Relaxed structures from a DFT study of the intrinsic stacking fault on (111) in a random zinc-blende GaAs0.5Sb0.5 alloy

They can include metastable forms and reference structures, such as a clean host or a free molecule. Learned potentials proposed many of the starting structures, and made any amorphous part.

The alloy (36 As, 72 Ga and 36 Sb atoms), relaxed in r2SCAN:
144
Lattice="12.5188 -7.2277 0 0 14.4554 0 0 -2.4092 20.4768" pbc="T T T"
Ga 4.113 -2.409 0.288
Ga 8.186 -2.305 0.286
Ga 8.246 4.731 0.322
Ga 6.237 8.623 0.349
Ga 10.474 -6.015 0.437
Ga 6.24 1.183 0.429
Ga 1.98 8.513 0.393
Ga 2.208 1.134 0.543
Ga 10.403 1.088 0.471
Ga 4.293 4.764 0.504
Ga 0.054 4.948 0.519
Ga 0.099 11.935 0.518
Sb 4.101 -2.349 2.936
Sb 8.36 -2.319 2.907
As 6.214 1.234 2.937
As 10.449 1.187 2.947
Sb 8.337 4.726 2.924
Sb 10.532 -6.015 3.044
As 2.124 1.221 3.027
As 4.143 4.735 2.997
As 0.084 4.833 3.001
Sb 2.035 8.435 3.036
Sb 6.237 8.434 2.956
As 0.043 11.999 3.012
Ga 10.59 -1.148 3.731
Ga 8.341 2.231 3.726
Ga 8.357 -4.783 3.83
Ga 6.225 -1.072 3.778
Ga 4.171 2.385 3.842
Ga 6.156 5.923 3.755
Ga 10.53 5.917 3.775
Ga 1.974 -1.114 3.888
Ga 12.396 2.44 3.899
Ga 0.16 2.492 3.878
Ga 2.11 5.929 3.873
Ga 4.162 9.684 3.951
As 4.066 2.401 6.349
Sb 8.346 -4.797 6.43
As 2.051 -1.163 6.368
Sb 6.165 -1.211 6.404
Sb 10.538 -1.206 6.351
As 0.143 2.428 6.388
Sb 8.348 2.362 6.359
As 2.08 6.016 6.384
Sb 6.17 6.006 6.354
Sb 10.526 5.963 6.41
As 0.026 9.625 6.384
As 4.108 9.663 6.41
Ga 2.054 10.892 7.069
Ga 10.61 -3.684 7.194
Ga 4.032 0.071 7.221
Ga 6.102 3.512 7.164
Ga 8.35 7.176 7.217
Ga 4.037 7.299 7.156
Ga 8.358 -0.079 7.256
Ga 0.103 0.083 7.261
Ga 10.545 3.496 7.34
Ga 2.112 3.678 7.272
Ga 0.124 7.293 7.27
Ga 6.132 -3.674 7.357
As 4.083 0.008 9.7
Sb 2.057 10.879 9.691
As 6.219 -3.589 9.846
Sb 10.501 -3.604 9.815
As 0.049 0.032 9.754
As 2.083 3.623 9.785
Sb 6.198 3.559 9.778
As 10.498 3.552 9.812
Sb 8.377 7.224 9.832
As 0.014 7.253 9.786
Sb 4.118 7.253 9.789
Sb 8.358 -0.016 9.858
Ga 2.086 1.217 10.543
Ga 12.452 4.901 10.543
Ga 4.195 -2.324 10.556
Ga 6.099 1.092 10.592
Ga 8.441 4.692 10.572
Ga 1.967 8.44 10.645
Ga 10.583 -6.063 10.682
Ga 8.276 -2.484 10.717
Ga 10.543 1.216 10.749
Ga 4.075 4.792 10.717
Ga 0.11 4.917 10.658
Ga 6.228 8.535 10.739
As 10.43 -5.947 13.16
As 8.392 -2.453 13.21
Sb 4.22 -2.41 13.212
As 12.512 -2.353 13.159
Sb 6.247 1.157 13.225
Sb 2.075 1.276 13.19
Sb 8.354 4.804 13.197
Sb 12.471 4.815 13.195
As 4.128 4.892 13.213
As 6.289 8.457 13.226
As 10.456 1.106 13.278
Sb 2.065 8.4 13.28
Ga 10.482 -3.581 13.921
Ga 8.383 7.353 13.939
Ga 12.393 -7.141 14.015
Ga 6.388 -3.657 14.045
Ga 6.123 3.663 13.99
Ga 2.048 3.79 13.997
Ga 8.418 -0.1 14.104
Ga 10.421 3.44 14.14
Ga 4.282 7.222 14.113
Ga 12.449 -0.09 14.157
Ga 4.146 -0.005 14.249
Ga 2.098 10.854 14.197
Sb 10.44 -3.514 16.596
Sb 0.038 -0.068 16.626
As 8.353 0.009 16.635
As 10.496 3.488 16.613
Sb 6.27 3.572 16.617
Sb 2.085 3.681 16.633
Sb 8.344 7.232 16.584
As 4.144 7.273 16.633
Sb 6.219 -3.569 16.688
As 4.185 -0.049 16.721
As 0.003 7.233 16.656
As 2.094 10.799 16.683
Ga 10.446 1.146 17.397
Ga 8.505 4.725 17.378
Ga 0.013 11.864 17.428
Ga 10.469 -5.977 17.488
Ga 6.252 1.081 17.53
Ga 2.199 1.178 17.477
Ga 4.207 4.953 17.462
Ga 2.058 8.427 17.463
Ga 6.156 8.394 17.533
Ga 4.037 -2.371 17.576
Ga 8.333 -2.27 17.584
Ga 12.516 -2.283 17.62
As 6.24 1.112 20.037
Sb 10.451 1.13 20.026
Sb 8.332 4.831 19.993
As 2.083 8.421 19.978
As 6.18 8.515 19.989
Sb 10.419 -5.93 20.084
As 4.19 -2.421 20.068
As 8.306 -2.354 20.067
As 12.489 -2.364 20.108
Sb 2.135 1.189 20.101
Sb 4.148 4.848 20.07
Sb 0.074 11.974 20.069

The alloy (36 As, 72 Ga and 36 Sb atoms), relaxed in r2SCAN:
144
Lattice="12.5188 -7.2277 0 0 14.4554 0 2.0865 1.2046 20.4777" pbc="T T T"
Ga 8.185 -2.315 0.297
Ga 8.235 4.725 0.316
Ga 4.121 12.055 0.283
Ga 10.409 1.089 0.45
Ga 6.228 1.19 0.432
Ga 1.982 8.504 0.387
Ga 6.226 8.632 0.354
Ga 2.209 1.132 0.541
Ga 4.29 4.766 0.512
Ga 0.051 4.947 0.511
Ga 10.473 8.437 0.459
Ga 0.095 11.942 0.516
Sb 8.355 -2.329 2.916
As 6.208 1.234 2.938
As 10.452 1.181 2.932
Sb 8.332 4.717 2.919
Sb 4.1 12.105 2.933
As 12.601 -2.397 2.998
As 2.122 1.218 3.025
As 4.141 4.732 3.002
As 12.558 4.771 3.01
Sb 2.031 8.427 3.032
Sb 6.227 8.436 2.96
Sb 10.528 8.437 3.06
Ga 10.586 -1.152 3.728
Ga 8.344 2.222 3.719
Ga 6.221 -1.072 3.777
Ga 4.168 2.381 3.845
Ga 6.157 5.923 3.75
Ga 10.525 5.912 3.771
Ga 8.351 9.665 3.841
Ga 12.678 -4.737 3.88
Ga 12.395 2.438 3.894
Ga 2.108 5.924 3.876
Ga 1.973 13.342 3.883
Ga 4.153 9.684 3.955
Sb 10.534 -1.206 6.35
Sb 6.18 6.013 6.347
As 12.665 -4.798 6.392
Sb 6.164 -1.205 6.403
As 4.069 2.401 6.35
Sb 8.359 2.358 6.353
As 12.547 2.403 6.383
As 2.085 6.016 6.387
Sb 10.527 5.97 6.404
As 4.101 9.665 6.415
Sb 8.344 9.656 6.441
As 2.055 13.301 6.363
Ga 6.113 3.514 7.137
Ga 2.051 10.907 7.071
Ga 10.61 -3.686 7.2
Ga 4.034 0.073 7.232
Ga 8.355 7.173 7.235
Ga 4.046 7.295 7.162
Ga 8.354 -0.081 7.265
Ga 12.642 0.064 7.259
Ga 10.549 3.51 7.335
Ga 2.116 3.676 7.276
Ga 12.623 7.31 7.259
Ga 6.127 10.785 7.348
As 4.083 0.004 9.716
Sb 6.206 3.559 9.747
Sb 2.053 10.901 9.694
Sb 10.499 -3.619 9.824
As 12.528 0.022 9.764
As 2.087 3.609 9.788
As 10.495 3.574 9.806
Sb 4.131 7.245 9.796
As 12.566 7.249 9.755
As 6.216 10.867 9.833
Sb 8.346 -0.022 9.869
Sb 8.385 7.216 9.853
Ga 12.632 -2.32 10.645
Ga 6.089 1.114 10.597
Ga 2.075 1.2 10.556
Ga 8.426 4.68 10.591
Ga 12.445 4.906 10.583
Ga 1.966 8.452 10.586
Ga 4.207 12.125 10.576
Ga 8.269 -2.501 10.719
Ga 10.538 1.241 10.701
Ga 4.091 4.767 10.709
Ga 10.597 8.376 10.708
Ga 6.244 8.55 10.742
As 12.517 -2.362 13.141
As 8.382 -2.476 13.212
Sb 6.246 1.185 13.233
As 10.447 1.153 13.206
Sb 2.067 1.262 13.207
Sb 8.336 4.786 13.227
As 4.167 4.854 13.204
Sb 2.074 8.409 13.202
As 6.318 8.478 13.229
As 10.46 8.476 13.192
Sb 4.229 12.041 13.24
Sb 12.459 4.815 13.254
Ga 10.483 -3.6 13.901
Ga 8.395 7.329 13.944
Ga 8.441 -0.091 13.979
Ga 12.43 -0.055 14.022
Ga 2.07 3.789 13.973
Ga 4.291 7.209 13.967
Ga 6.141 3.658 14.148
Ga 12.415 7.301 14.142
Ga 6.381 10.804 14.149
Ga 4.157 0 14.249
Ga 10.394 3.446 14.2
Ga 2.102 10.834 14.194
Sb 10.434 -3.619 16.56
Sb 8.3 0.04 16.646
Sb 2.137 3.573 16.598
Sb 8.389 7.199 16.588
As 12.562 7.156 16.612
Sb 4.201 7.265 16.611
As 4.162 -0.044 16.718
Sb 12.488 0.087 16.663
As 6.257 3.576 16.654
As 10.421 3.609 16.694
As 2.103 10.88 16.678
As 6.223 10.886 16.654
Ga 2.088 1.055 17.428
Ga 12.526 4.792 17.381
Ga 10.585 8.361 17.424
Ga 6.309 8.555 17.447
Ga 8.248 -2.444 17.516
Ga 12.553 -2.385 17.498
Ga 6.125 1.255 17.543
Ga 8.315 4.704 17.512
Ga 4.297 4.785 17.492
Ga 4.149 12.048 17.502
Ga 10.387 1.33 17.628
Ga 2.096 8.556 17.575
As 8.27 -2.323 19.977
As 6.277 1.2 20.047
As 8.31 4.73 20.025
Sb 12.535 4.755 20.014
Sb 10.411 8.451 20.027
As 4.174 12.036 20.002
Sb 12.503 -2.33 20.093
Sb 2.156 1.143 20.07
As 10.379 1.255 20.097
Sb 4.224 4.8 20.109
As 2.063 8.473 20.078
Sb 6.239 8.457 20.059

The alloy (36 As, 72 Ga and 36 Sb atoms), relaxed in r2SCAN:
144
Lattice="12.5188 -7.2277 0 0 14.4554 0 -2.0865 1.2046 20.476" pbc="T T T"
Ga 8.197 -2.306 0.277
Ga 8.247 4.721 0.324
Ga 6.228 8.619 0.347
Ga 4.113 12.06 0.284
Ga 6.233 1.183 0.428
Ga 1.989 8.512 0.385
Ga 10.476 -6.01 0.45
Ga 10.402 1.101 0.455
Ga 4.281 4.768 0.515
Ga 0.056 4.944 0.522
Ga 0.087 11.946 0.517
Ga 2.2 1.135 0.561
Sb 4.102 -2.352 2.935
Sb 8.364 -2.325 2.903
As 6.216 1.229 2.936
As 10.45 1.186 2.937
Sb 8.341 4.717 2.924
As 2.123 1.219 3.039
As 4.142 4.734 3.004
As 0.088 4.829 3.005
Sb 2.037 8.431 3.032
Sb 6.232 8.432 2.955
As 0.042 11.998 3.01
Sb 10.535 -6.014 3.052
Ga 10.591 -1.151 3.728
Ga 8.344 2.226 3.726
Ga 6.161 5.923 3.748
Ga 8.355 -4.788 3.832
Ga 6.225 -1.075 3.776
Ga 4.175 2.382 3.843
Ga 10.531 5.917 3.768
Ga 1.975 -1.115 3.889
Ga 0.161 2.491 3.886
Ga 2.112 5.928 3.877
Ga -0.124 9.666 3.894
Ga 4.158 9.681 3.957
As 4.071 2.404 6.35
Sb 6.174 6.018 6.346
Sb 8.344 -4.798 6.435
As 2.049 -1.157 6.367
Sb 6.155 -1.209 6.403
Sb 10.533 -1.209 6.352
As 0.144 2.429 6.393
Sb 8.35 2.364 6.358
As 2.081 6.018 6.386
Sb 10.527 5.97 6.399
As 0.017 9.626 6.384
As 4.098 9.661 6.419
Ga 6.109 3.525 7.148
Ga 2.041 10.9 7.064
Ga 10.612 -3.689 7.205
Ga 8.35 -0.08 7.249
Ga 4.027 0.078 7.235
Ga 8.357 7.171 7.223
Ga 4.04 7.292 7.173
Ga 0.101 0.084 7.26
Ga 10.541 3.514 7.339
Ga 2.116 3.677 7.265
Ga 0.122 7.287 7.269
Ga 6.127 10.779 7.351
As 4.073 0.017 9.719
Sb 2.044 10.891 9.682
Sb 10.514 -3.629 9.831
As 0.043 0.027 9.756
Sb 8.352 -0.018 9.846
As 2.088 3.611 9.775
Sb 6.206 3.575 9.76
As 10.491 3.58 9.813
As 0.021 7.24 9.778
Sb 4.128 7.231 9.811
Sb 8.395 7.207 9.841
As 6.221 10.856 9.833
Ga 4.195 -2.332 10.539
Ga 6.098 1.121 10.574
Ga 2.057 1.222 10.56
Ga 8.427 4.689 10.627
Ga 1.972 8.452 10.612
Ga -0.071 12.142 10.574
Ga 10.589 -6.091 10.728
Ga 8.285 -2.496 10.687
Ga 10.546 1.24 10.684
Ga 4.073 4.751 10.735
Ga 0.13 4.895 10.667
Ga 6.258 8.521 10.729
As 10.454 -5.999 13.22
As 8.411 -2.467 13.169
Sb 4.211 -2.423 13.184
As 10.456 1.147 13.18
Sb 6.253 1.201 13.202
Sb 2.032 1.285 13.217
As 0.027 4.833 13.173
As 4.134 4.83 13.238
Sb 2.073 8.41 13.233
As 6.334 8.438 13.211
Sb -0.06 12.062 13.242
Sb 8.337 4.784 13.276
Ga 10.493 -3.617 13.893
Ga 8.442 -0.079 13.948
Ga 6.392 -3.66 13.991
Ga -0.101 7.147 14.009
Ga 4.3 7.188 13.968
Ga 8.403 7.322 14.048
Ga 4.14 0.01 14.128
Ga 2.072 3.766 14.139
Ga -0.107 0.071 14.194
Ga 10.427 3.431 14.184
Ga 6.118 3.66 14.168
Ga 2.084 10.86 14.197
Sb 10.5 -3.676 16.546
Sb 8.349 0.095 16.612
Sb 4.23 7.184 16.607
As 8.417 7.167 16.551
Sb -0.021 7.256 16.64
Sb 6.265 10.83 16.621
Sb 4.094 0.056 16.745
As 2.107 3.602 16.653
As 10.445 3.609 16.672
As 6.22 3.663 16.673
As 2.024 10.902 16.686
As -0.017 14.426 16.68
Ga 8.357 4.803 17.339
Ga 6.437 8.341 17.422
Ga 10.439 8.284 17.426
Ga 2.119 8.547 17.413
Ga 8.41 -2.375 17.467
Ga 0.12 4.772 17.485
Ga 4.062 12.007 17.544
Ga -0.048 12.059 17.495
Ga 1.921 1.283 17.562
Ga 10.428 1.321 17.636
Ga 6.232 1.358 17.575
Ga 4.139 4.718 17.564
As 4.095 -2.326 19.996
Sb 8.365 4.759 19.986
Sb 6.248 8.44 20.026
Sb 2.063 8.453 20.037
As -0.011 12.048 19.997
Sb 8.346 -2.323 20.07
As 2.086 1.212 20.061
As 10.404 1.249 20.117
As 6.218 1.265 20.061
As 4.137 4.733 20.057
Sb 0.047 4.793 20.106
Sb -2.018 15.6 20.067

The alloy (36 As, 72 Ga and 36 Sb atoms), relaxed in r2SCAN:
144
Lattice="12.5188 -7.2277 0 0 14.4554 0 2.0865 1.2046 20.477" pbc="T T T"
Ga 8.206 -2.299 0.329
Ga 4.126 12.063 0.281
Ga 10.413 1.092 0.443
Ga 6.261 1.202 0.429
Ga 8.248 4.731 0.35
Ga 10.486 8.432 0.421
Ga 1.962 8.498 0.397
Ga 6.213 8.627 0.354
Ga 12.568 -2.284 0.511
Ga 4.293 4.764 0.505
Ga 0.096 11.951 0.539
Ga 2.233 1.136 0.561
Sb 8.37 -2.316 2.938
As 6.228 1.241 2.938
As 10.456 1.184 2.931
Sb 8.341 4.724 2.946
Sb 4.103 12.111 2.936
As 12.602 -2.396 2.997
As 2.137 1.219 3.04
As 4.141 4.729 2.999
As 12.56 4.783 3.03
Sb 2.025 8.426 3.037
Sb 6.215 8.433 2.959
Sb 10.535 8.436 3.029
Ga 10.599 -1.144 3.743
Ga 8.354 2.226 3.731
Ga 6.226 -1.065 3.781
Ga 6.152 5.922 3.756
Ga 10.529 5.926 3.79
Ga 8.353 9.659 3.818
Ga 12.679 -4.739 3.87
Ga 4.183 2.383 3.851
Ga 12.393 2.442 3.897
Ga 2.107 5.923 3.877
Ga 1.98 13.345 3.902
Ga 4.147 9.686 3.956
As 12.659 -4.804 6.382
Sb 6.166 -1.205 6.407
Sb 10.537 -1.209 6.363
As 4.076 2.401 6.356
Sb 8.359 2.364 6.362
As 12.542 2.4 6.385
As 2.073 6.013 6.387
Sb 6.166 6.013 6.354
Sb 10.521 5.978 6.421
As 4.092 9.66 6.417
Sb 8.341 9.65 6.419
As 2.056 13.301 6.383
Ga 2.044 10.902 7.077
Ga 10.606 -3.696 7.196
Ga 4.042 0.076 7.245
Ga 6.115 3.519 7.157
Ga 8.341 7.177 7.238
Ga 4.03 7.292 7.169
Ga 8.359 -0.075 7.265
Ga 12.638 0.066 7.278
Ga 10.551 3.513 7.338
Ga 2.111 3.67 7.26
Ga 12.623 7.314 7.272
Ga 6.128 10.778 7.334
As 4.112 0.013 9.73
Sb 2.051 10.895 9.698
Sb 10.495 -3.632 9.821
As 12.527 0.023 9.791
As 2.076 3.602 9.765
Sb 6.218 3.576 9.769
As 10.51 3.585 9.807
Sb 4.105 7.227 9.805
As 12.569 7.266 9.771
As 6.221 10.857 9.818
Sb 8.374 -0.011 9.866
Sb 8.36 7.23 9.857
Ga 4.214 12.116 10.545
Ga 12.624 -2.335 10.637
Ga 6.135 1.127 10.604
Ga 2.097 1.21 10.55
Ga 8.453 4.703 10.591
Ga 12.456 4.924 10.582
Ga 1.961 8.451 10.621
Ga 8.273 -2.492 10.684
Ga 10.549 1.264 10.725
Ga 4.063 4.741 10.705
Ga 10.571 8.366 10.717
Ga 6.197 8.541 10.739
As 12.506 -2.39 13.114
As 8.392 -2.462 13.151
Sb 6.296 1.196 13.232
As 10.462 1.178 13.226
Sb 2.083 1.267 13.184
As 4.123 4.807 13.182
Sb 8.365 4.817 13.21
Sb 12.476 4.831 13.238
Sb 2.053 8.398 13.233
As 6.249 8.459 13.21
As 10.415 8.463 13.189
Sb 4.231 12.025 13.184
Ga 12.399 -4.727 13.923
Ga 10.444 -1.219 13.896
Ga 6.145 6.065 13.905
Ga 8.345 9.634 13.921
Ga 2.052 5.891 13.975
Ga 6.408 -1.286 14.054
Ga 4.23 9.577 14.147
Ga 2.12 13.258 14.15
Ga 12.421 2.34 14.193
Ga 8.472 2.358 14.165
Ga 4.208 2.517 14.151
Ga 10.412 6.175 14.159
Sb 12.556 -4.875 16.557
Sb 10.422 -1.128 16.572
As 4.23 2.377 16.637
Sb 2.111 6.033 16.605
Sb 6.251 5.983 16.555
As 10.456 5.967 16.64
Sb 8.305 9.606 16.567
As 2.094 13.214 16.621
Sb 6.22 -1.182 16.684
As 8.396 2.438 16.684
As 12.496 2.458 16.68
As 4.079 9.667 16.654
Ga 2.233 1.109 17.4
Ga 12.546 4.841 17.372
Ga 10.429 8.293 17.422
Ga 6.089 8.459 17.431
Ga 12.513 -2.418 17.47
Ga 6.308 1.333 17.539
Ga 4.176 4.677 17.482
Ga 8.43 4.787 17.497
Ga 2.038 8.526 17.528
Ga 4.053 11.997 17.521
Ga 8.351 -2.405 17.563
Ga 10.444 1.345 17.562
As 8.297 -2.31 20.022
As 8.335 4.749 20.027
Sb 12.545 4.766 20.021
Sb 10.394 8.444 20.036
As 4.156 12.033 20.025
Sb 12.501 -2.326 20.08
Sb 2.198 1.146 20.059
As 6.313 1.22 20.058
As 10.398 1.255 20.063
Sb 4.218 4.791 20.11
As 2.052 8.465 20.058
Sb 6.212 8.45 20.056

The alloy (36 As, 72 Ga and 36 Sb atoms), relaxed in r2SCAN:
144
Lattice="12.5188 -7.2277 0 0 14.4554 0 -2.0865 1.2046 20.4753" pbc="T T T"
Ga 8.198 -2.312 0.273
Ga 8.259 4.739 0.325
Ga 4.132 12.044 0.305
Ga 10.463 -6.016 0.436
Ga 10.416 1.086 0.449
Ga 1.982 8.506 0.374
Ga 6.199 8.639 0.365
Ga 2.236 1.125 0.533
Ga 6.264 1.173 0.451
Ga 4.281 4.777 0.521
Ga 0.051 4.947 0.545
Ga 0.099 11.935 0.548
Sb 8.362 -2.325 2.9
As 10.455 1.181 2.934
Sb 8.348 4.73 2.928
Sb 10.523 -6.018 3.041
Sb 4.109 -2.355 2.953
As 2.139 1.215 3.022
As 6.229 1.228 2.952
As 4.138 4.737 3.008
As 0.079 4.834 3.02
Sb 2.033 8.428 3.024
Sb 6.21 8.44 2.965
As 0.047 12 3.035
Ga 10.583 -1.148 3.74
Ga 8.356 2.232 3.725
Ga 8.346 -4.789 3.824
Ga 6.235 -1.077 3.789
Ga 4.181 2.382 3.844
Ga 6.158 5.926 3.75
Ga 10.534 5.922 3.788
Ga 1.985 -1.112 3.898
Ga 0.162 2.483 3.864
Ga 2.108 5.929 3.884
Ga -0.121 9.661 3.898
Ga 4.145 9.681 3.974
Sb 8.34 -4.8 6.425
As 2.062 -1.156 6.38
Sb 6.173 -1.209 6.414
Sb 10.532 -1.207 6.362
As 0.145 2.422 6.376
As 4.081 2.401 6.35
Sb 8.365 2.367 6.359
As 2.078 6.014 6.392
Sb 6.173 6.016 6.35
Sb 10.53 5.978 6.419
As 0.028 9.625 6.386
As 4.097 9.656 6.431
Ga 2.047 10.899 7.079
Ga 10.608 -3.695 7.188
Ga 4.045 0.077 7.24
Ga 6.119 3.521 7.151
Ga 8.348 7.178 7.233
Ga 4.034 7.288 7.18
Ga 8.358 -0.07 7.274
Ga 0.112 0.087 7.269
Ga 10.554 3.515 7.339
Ga 2.114 3.667 7.255
Ga 0.121 7.291 7.275
Ga 6.126 10.778 7.352
As 4.104 0.018 9.724
Sb 2.048 10.888 9.698
Sb 10.491 -3.629 9.811
As 0.052 0.04 9.767
As 2.075 3.597 9.763
Sb 6.217 3.58 9.763
As 10.505 3.592 9.81
As 0.003 7.246 9.785
Sb 4.098 7.225 9.817
As 6.209 10.861 9.836
Sb 8.362 -0.005 9.876
Sb 8.361 7.231 9.851
Ga 4.198 -2.328 10.553
Ga 6.12 1.136 10.608
Ga 2.096 1.209 10.56
Ga 8.447 4.709 10.603
Ga 0.105 4.885 10.628
Ga 1.95 8.445 10.636
Ga -0.058 12.154 10.572
Ga 10.574 -6.085 10.703
Ga 8.271 -2.492 10.684
Ga 10.549 1.266 10.712
Ga 4.062 4.734 10.704
Ga 6.2 8.535 10.736
As 8.399 -2.464 13.149
As -0.005 4.825 13.103
As 10.429 -5.99 13.172
Sb 4.21 -2.405 13.193
Sb 6.274 1.209 13.237
As 10.469 1.179 13.205
Sb 2.086 1.265 13.206
As 4.123 4.793 13.182
Sb 8.362 4.821 13.227
As 6.258 8.451 13.202
Sb -0.025 12.067 13.226
Sb 2.045 8.393 13.252
Ga 10.464 -1.218 13.868
Ga -0.115 2.497 13.938
Ga 6.124 6.06 13.926
Ga 8.36 9.621 13.907
Ga 6.41 -1.279 14.031
Ga 2.056 5.87 13.975
Ga 8.474 2.34 14.138
Ga 10.435 6.182 14.13
Ga 4.242 9.589 14.102
Ga 2.101 -1.18 14.217
Ga 4.19 2.523 14.207
Ga -0.113 9.593 14.193
Sb 10.453 -1.126 16.533
Sb 0.028 2.352 16.585
As 8.402 2.415 16.646
Sb 2.106 6.001 16.603
Sb 6.227 5.979 16.583
As 10.487 5.981 16.603
Sb 8.335 9.585 16.551
As 4.093 9.685 16.59
Sb 6.231 -1.172 16.654
As 4.202 2.395 16.713
As -0.05 9.71 16.683
As 2.062 13.243 16.708
Ga 8.471 4.782 17.356
Ga 2.039 8.53 17.369
Ga 6.1 8.489 17.399
Ga 8.384 -2.409 17.46
Ga 2.198 1.147 17.543
Ga 6.305 1.34 17.531
Ga -0.02 4.801 17.505
Ga 10.442 8.27 17.469
Ga 4.062 12.012 17.476
Ga -0.008 12.073 17.487
Ga 10.437 1.316 17.566
Ga 4.156 4.693 17.612
As 4.098 -2.323 19.962
As 6.234 1.258 20.043
Sb 8.384 4.752 20.008
Sb 2.056 8.455 20.015
Sb 6.197 8.469 20.021
As -0.001 12.05 20.006
Sb 8.353 -2.327 20.074
As 2.154 1.18 20.063
As 10.409 1.233 20.081
As 4.148 4.731 20.1
Sb 0.036 4.803 20.126
Sb -2.006 15.589 20.102

The alloy (36 As, 72 Ga and 36 Sb atoms), relaxed in r2SCAN:
144
Lattice="12.5188 -7.2277 0 0 14.4554 0 0 -2.4092 20.4756" pbc="T T T"
Ga 4.111 -2.399 0.328
Ga 8.194 -2.332 0.317
Ga 8.249 4.756 0.343
Ga 6.226 8.63 0.32
Ga 10.468 -6.021 0.439
Ga 6.241 1.2 0.401
Ga 1.977 8.508 0.373
Ga 2.214 1.142 0.536
Ga 10.407 1.088 0.474
Ga 4.288 4.76 0.549
Ga 0.059 4.909 0.519
Ga 0.093 11.968 0.535
Sb 8.366 -2.336 2.93
As 6.217 1.243 2.921
As 10.451 1.189 2.95
Sb 8.338 4.737 2.94
Sb 6.224 8.435 2.935
Sb 10.527 -6.023 3.042
Sb 4.103 -2.349 2.967
As 2.129 1.223 3.024
As 4.136 4.725 3.027
As 0.084 4.816 3.001
Sb 2.033 8.43 3.023
As 0.043 12.017 3.028
Ga 10.595 -1.151 3.733
Ga 8.341 2.236 3.724
Ga 8.349 -4.802 3.832
Ga 6.233 -1.061 3.775
Ga 6.152 5.932 3.756
Ga 10.528 5.924 3.797
Ga 1.976 -1.102 3.903
Ga 4.176 2.375 3.854
Ga 12.4 2.446 3.894
Ga 0.158 2.481 3.876
Ga 2.102 5.927 3.876
Ga 4.157 9.676 3.958
Sb 8.34 -4.802 6.429
Sb 6.17 -1.198 6.403
Sb 10.539 -1.206 6.355
As 2.055 -1.149 6.384
As 0.141 2.426 6.384
As 4.076 2.4 6.359
Sb 8.354 2.371 6.359
As 2.075 6.018 6.386
Sb 6.171 6.02 6.355
Sb 10.523 5.98 6.427
As 0.027 9.632 6.383
As 4.099 9.658 6.417
Ga 2.05 10.902 7.073
Ga 10.606 -3.692 7.192
Ga 4.04 0.074 7.247
Ga 6.111 3.525 7.161
Ga 8.344 7.18 7.247
Ga 4.034 7.291 7.172
Ga 6.127 -3.671 7.335
Ga 8.363 -0.071 7.26
Ga 0.103 0.09 7.276
Ga 10.55 3.512 7.339
Ga 2.112 3.671 7.257
Ga 0.122 7.297 7.275
As 4.102 0.005 9.73
Sb 2.053 10.882 9.695
As 6.217 -3.597 9.819
Sb 10.493 -3.632 9.815
As 0.045 0.038 9.771
As 2.077 3.596 9.763
Sb 6.211 3.573 9.776
As 10.506 3.576 9.811
As 0.011 7.246 9.787
Sb 4.11 7.22 9.808
Sb 8.372 -0.017 9.862
Sb 8.359 7.228 9.865
Ga 4.209 -2.344 10.553
Ga 6.128 1.117 10.593
Ga 2.09 1.206 10.556
Ga 8.448 4.702 10.598
Ga 0.108 4.888 10.623
Ga 12.459 4.921 10.562
Ga 1.968 8.439 10.628
Ga 10.569 -6.082 10.72
Ga 8.272 -2.497 10.684
Ga 10.55 1.251 10.726
Ga 4.056 4.739 10.718
Ga 6.199 8.546 10.739
As 12.509 -2.394 13.099
As 10.417 -5.974 13.194
As 8.394 -2.469 13.153
Sb 4.233 -2.429 13.195
Sb 6.287 1.187 13.215
As 10.47 1.16 13.225
Sb 2.076 1.268 13.194
As 4.11 4.814 13.198
Sb 8.36 4.827 13.215
Sb 12.492 4.839 13.208
Sb 2.07 8.387 13.244
As 6.251 8.472 13.211
Ga 12.399 -4.711 13.942
Ga 10.454 -1.249 13.898
Ga 6.13 6.087 13.906
Ga 8.342 -4.82 13.951
Ga 2.026 5.882 14.011
Ga 6.418 -1.291 14.057
Ga 8.466 2.346 14.122
Ga 4.208 2.515 14.143
Ga 10.435 6.188 14.121
Ga 2.125 -1.195 14.163
Ga 12.435 2.353 14.15
Ga 4.24 9.582 14.167
Sb 8.314 -4.837 16.614
As 2.101 -1.235 16.641
Sb 10.443 -1.174 16.577
Sb 0.034 2.385 16.586
As 4.225 2.368 16.624
As 8.389 2.421 16.622
As 12.516 2.476 16.623
Sb 6.239 6.021 16.551
As 10.495 5.989 16.588
Sb 6.24 -1.198 16.689
Sb 2.066 6.013 16.653
As 4.093 9.677 16.681
Ga 8.461 4.798 17.323
Ga 10.447 -6.164 17.437
Ga 2.217 1.122 17.404
Ga 10.472 1.328 17.413
Ga 0.033 12.066 17.376
Ga 4.069 -2.441 17.55
Ga 6.297 1.313 17.518
Ga 4.174 4.671 17.453
Ga 2.033 8.536 17.5
Ga 6.1 8.489 17.52
Ga 8.364 -2.391 17.632
Ga 12.489 -2.435 17.653
As 6.168 -5.914 19.992
As 6.24 1.166 20.04
Sb 10.456 1.152 20.046
Sb 8.323 4.844 19.965
As 2.072 8.449 20.014
Sb 0.08 12.004 20.042
Sb 10.419 -5.957 20.055
As 4.192 -2.429 20.063
As 8.314 -2.382 20.108
As 12.481 -2.401 20.136
Sb 2.155 1.186 20.062
Sb 4.145 4.81 20.07
